Relaxed surfaces of MnSiO3 (C2/c)

Miller indices refer to the conventional cell with roughly a = 9.9 Å, b = 9.3 Å, c = 5.3 Å, beta = 109.4°. A slab's termination, or an adsorbate's site, needn't be the most stable one. Unless it was free, the lattice is the bulk crystal's, which may come from another functional.

A (110) slab (8 Mn, 24 O and 8 Si atoms), relaxed in r2SCAN+U:
40
Lattice="5.3623 0 0 1.637 6.5809 0 0 0 26.977" pbc="T T F"
O 3.069 1.078 7.147
O 3.161 3.88 7.702
Mn 4.065 5.847 7.67
Si 3.159 2.307 8.137
O 2.33 6.52 8.561
Mn 1.664 4.624 9.017
O 1.75 2.333 9.116
O 4.439 2.089 9.189
Si 0.496 1.278 9.424
O 5.135 5.41 9.426
O 0.416 0.938 11.001
O 3.238 4.393 10.989
Si 4.754 5.091 10.95
O 5.96 4.04 11.403
Mn 4.031 1.66 11.723
O 4.76 6.312 12.017
Si 2.076 4.025 12.143
O 2.406 2.532 12.613
Mn 1.362 0.662 12.837
O 2.096 5.178 13.272
O 4.902 1.402 13.705
Mn 5.635 5.918 14.14
O 4.591 4.048 14.363
Si 4.921 2.555 14.834
O 2.237 0.268 14.96
Mn 2.967 4.92 15.255
O 1.038 2.541 15.574
Si 2.243 1.489 16.027
O 3.759 2.187 15.988
O 6.581 5.642 15.976
O 1.862 1.17 17.551
Si 6.501 5.302 17.553
O 2.558 4.491 17.788
O 5.247 4.247 17.862
Mn 5.333 1.956 17.961
O 4.668 0.06 18.416
Si 3.838 4.273 18.841
Mn 2.932 0.733 19.307
O 3.836 2.7 19.275
O 3.928 5.502 19.831

A (010) slab (12 Mn, 36 O and 12 Si atoms), relaxed in r2SCAN+U:
60
Lattice="5.3623 0 0 -2.0883 9.3605 0 0 0 28.0113" pbc="T T F"
O -0.132 1.226 7.24
O 0.724 8.135 7.24
Mn 1.341 0 7.403
Si 4.729 1.931 8.58
O -0.744 3.544 8.605
O 1.337 5.816 8.605
Si 1.226 7.429 8.58
Mn 2.978 4.68 8.676
O 3.212 1.384 9.078
O 2.743 7.976 9.078
O 0.536 1.447 9.693
O 0.057 7.914 9.693
Si 2.051 1.878 10.171
O 2.089 3.503 10.235
Mn 0.296 4.68 10.233
O 3.866 5.858 10.235
Si -1.459 7.483 10.171
Mn 4.022 0 11.629
O 2.371 1.16 11.568
O -1.778 8.2 11.568
O -0.706 3.526 11.803
Mn 2.978 4.68 11.844
O 1.299 5.834 11.803
Mn 1.341 0 13.06
O 4.917 1.171 13.187
Si -0.453 2.795 13.206
Si 1.046 6.566 13.206
O 1.038 8.19 13.187
O 0.98 3.3 13.842
O -0.387 6.06 13.842
O 3.661 3.3 14.171
O 2.294 6.06 14.171
O 2.236 1.171 14.826
Si 2.228 2.795 14.807
Si 3.727 6.566 14.807
O -1.643 8.19 14.826
Mn 4.022 0 14.954
O 1.975 3.526 16.21
Mn 0.296 4.68 16.17
O 3.98 5.834 16.21
Mn 1.341 0 16.384
O 5.052 1.16 16.445
O 0.903 8.2 16.445
Si 4.732 1.878 17.842
O -0.592 3.503 17.779
Mn 2.978 4.68 17.781
O 1.185 5.858 17.779
Si 1.223 7.483 17.842
O 3.217 1.447 18.32
O 2.739 7.914 18.32
O 0.531 1.384 18.936
O 0.062 7.976 18.936
Mn 0.296 4.68 19.338
Si 2.048 1.931 19.433
O 1.937 3.544 19.408
O 4.018 5.816 19.408
Si -1.455 7.43 19.433
Mn 4.022 0 20.61
O 2.549 1.225 20.773
O 3.406 8.135 20.773

A (11-1) slab (12 Mn, 36 O and 12 Si atoms), relaxed in r2SCAN+U with the first 24 atoms held:
60
Lattice="6.7815 0 0 -0.8254 7.517 0 0 0 27.8733" pbc="T T F"
O 6.265 2.731 11.419
Mn 4.182 3.177 11.623
Mn 0.48 6.855 11.695
O 5.178 7.301 11.899
Si 4.04 6.179 12.18
O 1.319 4.284 12.574
O 4.571 4.801 12.809
O 1.733 0.931 12.91
O 2.908 6.838 13.175
Mn 6.453 1.377 13.262
O 4.23 1.934 13.364
Si 3.135 0.778 13.676
Si 1.058 4.253 14.197
O -0.037 3.097 14.51
Mn 4.521 3.653 14.612
O 0.459 5.71 14.698
O 2.46 4.099 14.964
O 6.403 0.23 15.065
O 2.874 0.746 15.3
Si -0.673 6.369 15.693
O 4.971 5.247 15.975
Mn 2.888 5.692 16.178
Mn 0.011 1.854 16.251
O 4.709 2.299 16.454
O -0.009 5.077 7.582
Mn 1.767 3.786 7.778
O 2.52 1.963 8.052
O 2.482 5.735 8.242
Mn 0.665 6.848 8.247
O -0.125 2.791 8.689
Si 6.123 4.284 8.826
O 4.919 6.932 8.841
O 4.534 4.371 9.117
Si 3.786 5.862 9.185
Si 2.561 1.701 9.635
Mn 5.954 1.171 9.819
O 1.523 0.458 9.949
O 0.135 4.946 10.248
O 3.984 1.521 10.34
O 2.041 3.076 10.457
O 3.254 5.908 10.76
Si 0.722 3.701 11.174
Si 3.471 1.33 16.699
O 0.114 6.64 17.113
O 2.152 1.956 17.415
O 0.209 3.511 17.533
O 4.057 0.086 17.627
O 2.669 4.573 17.925
Mn 5.02 3.861 18.054
Si 1.632 3.33 18.239
Si -0.418 6.687 18.688
O 6.441 0.661 18.755
Si 4.851 0.749 19.047
O 5.229 5.617 19.032
O 4.319 2.242 19.184
Mn 2.704 5.702 19.625
O 0.886 6.814 19.631
O 1.672 3.067 19.821
Mn 2.427 1.245 20.096
O 3.377 7.473 20.292

A (22-1) slab (16 Mn, 48 O and 16 Si atoms), relaxed in r2SCAN+U with the first 36 atoms held:
80
Lattice="6.7815 0 0 -2.1198 11.0181 0 0 0 27.5485" pbc="T T F"
Mn 1.774 3.025 11.493
O -0.309 3.515 11.494
O 0.928 10.068 11.593
Si 1.527 8.534 11.739
O 2.202 4.977 11.94
O 4.699 6.078 11.939
Mn 0.141 5.529 12.076
Si 1.916 0.061 12.227
Si 5.334 2.61 12.214
Mn 4.99 8.16 12.364
O 0.432 7.611 12.502
O 2.929 8.711 12.501
Si 3.604 5.155 12.701
O 4.202 3.621 12.848
O -1.342 10.174 12.947
Mn 3.357 10.664 12.948
O 2.613 1.047 13.356
O 5.865 1.614 13.356
O 0.091 5.23 14.192
O 3.343 5.797 14.193
Mn 0.48 7.199 14.601
O 5.178 7.689 14.602
O 1.754 3.224 14.701
Si 2.352 1.69 14.847
O 0.907 9.151 15.048
O 3.405 10.252 15.047
Mn -1.153 9.703 15.184
Si 0.622 4.235 15.335
Si 4.04 6.783 15.322
Mn 5.815 1.315 15.472
O 1.257 0.766 15.61
O 3.755 1.867 15.608
Si 2.31 9.329 15.809
O 2.908 7.794 15.956
O -0.516 3.33 16.055
Mn 4.182 3.819 16.055
O 2.691 3.486 7.304
O 0.601 8.115 8.041
Mn 1.775 1.897 8.19
Mn 0.887 9.989 8.295
O 2.147 5.98 8.433
O -0.982 10.854 8.46
Si 2.779 4.452 8.567
O 3.641 0.823 8.695
O 6.06 2.146 8.824
Si 1.086 7.02 9.083
O 4.254 4.828 9.193
Mn -0.548 4.067 9.329
Si 4.961 1.22 9.523
O 1.763 3.582 9.586
O -0.103 6.127 9.793
Mn 4.672 6.76 9.823
Si -1.67 10.45 9.847
O 3.536 10.807 9.98
O 1.875 7.853 10.295
O -1.532 8.898 10.316
O 1.182 0.683 10.923
O 4.497 1.838 11.018
O 1.458 5.006 16.53
O 4.774 6.161 16.625
O -1.414 8.965 17.233
O 1.961 10.01 17.253
O 0.3 7.055 17.569
Mn 1.284 0.085 17.726
Si -1.276 7.412 17.701
O 6.059 0.718 17.756
O 4.193 3.262 17.962
Si 0.995 5.624 18.025
Mn -0.277 2.777 18.219
O 1.702 2.017 18.355
Si 2.75 10.842 18.465
O -0.105 4.698 18.724
O 2.315 6.021 18.854
Si 3.177 2.393 18.982
O 3.809 0.864 19.116
O 4.818 7.009 19.089
Mn 2.949 7.873 19.254
Mn 4.181 4.948 19.358
O 3.235 9.747 19.508
O 3.265 3.359 20.245
